Relaxed structures: In0.1875Al0.125Ga0.6875As/GaAs0.8125Sb0.1875 on GaAs(001)

Each layer is strained to the substrate's lattice, and an alloy is one quasirandom cell.

A superlattice of the two layers (Al2As44Ga41In5Sb4), relaxed in r2SCAN:
96
Lattice="7.9917 0 0 0 7.9917 0 0 0 34.8796" pbc="T T T"
In 0 -0.001 0.744
Ga 0 3.989 0.699
In 3.996 0.099 0.814
Ga 3.996 3.921 0.791
As 1.963 3.972 2.182
As 6.028 3.972 2.182
As 1.977 0.012 2.403
As 6.014 0.012 2.402
Ga 1.954 2.051 3.717
Ga 6.037 2.05 3.717
Ga 1.98 5.932 3.68
Ga 6.009 5.932 3.68
As 3.995 2.102 5.058
As 3.995 5.886 5.054
As 7.989 5.978 5.141
As 0 2.007 5.189
Ga 0 4.005 6.579
Ga 3.995 3.995 6.564
Al -0.001 7.976 6.596
In 3.994 7.988 6.575
As 2.001 3.988 7.981
As 5.991 3.997 7.98
As 1.904 7.985 8.118
As 6.083 7.987 8.116
Al 1.982 2.04 9.459
Ga 6.008 2.047 9.46
Ga 1.985 5.935 9.457
Ga 6.006 5.94 9.46
As 3.993 2.089 10.847
As 3.996 5.903 10.848
As 0.002 2.108 10.883
As 0 5.884 10.884
In 7.99 0 12.389
Ga 3.997 3.998 12.37
Ga 7.99 3.996 12.414
In 3.998 7.989 12.379
As 2.011 3.999 13.828
As 5.98 4.001 13.83
As 2.003 7.987 14.007
As 5.989 7.987 14.009
Ga 2.013 2.039 15.313
Ga 5.98 2.04 15.314
Ga 2.002 5.951 15.331
Ga 5.99 5.951 15.333
As 0.001 2.029 16.699
As 3.996 2.025 16.747
As 0.001 5.966 16.749
As 3.996 5.966 16.754
Ga 0.001 0.028 18.106
Ga 3.996 0.001 18.14
Ga 0.001 3.97 18.16
Ga 3.996 3.995 18.189
As 1.985 0.022 19.547
As 6.008 0.022 19.546
As 1.986 3.975 19.581
As 6.007 3.975 19.581
Ga 1.921 6.001 20.933
Ga 6.071 6.001 20.932
Ga 2.005 1.992 21.022
Ga 5.988 1.992 21.022
As 0 1.995 22.421
As 0 5.997 22.413
As 3.996 1.995 22.475
Sb 3.996 5.999 22.463
Ga 0 0.003 23.832
Ga 0 3.994 23.832
Ga 3.996 0.085 23.986
Ga 3.996 3.914 23.984
As 1.943 0.016 25.319
As 6.049 0.016 25.319
As 1.944 3.982 25.327
As 6.049 3.982 25.327
Ga 1.909 6.001 26.729
Ga 6.083 6.001 26.729
Ga 1.893 1.993 26.75
Ga 6.1 1.993 26.75
As 0 6.007 28.248
As 0 1.987 28.254
Sb 3.996 1.986 28.263
Sb 3.996 6.01 28.263
Ga 0 0.015 29.703
Ga 0 3.985 29.652
Ga 3.996 0.002 29.906
Ga 3.996 3.998 29.854
As 1.941 0.02 31.227
As 6.051 0.02 31.227
As 1.94 3.983 31.154
As 6.052 3.983 31.154
Ga 1.972 2.037 32.646
Ga 6.02 2.037 32.646
Ga 1.889 5.965 32.569
Ga 6.103 5.965 32.569
As 3.996 2.093 34.047
As 0 2.078 34.081
As 0 5.911 34.08
Sb 3.996 5.927 34.054
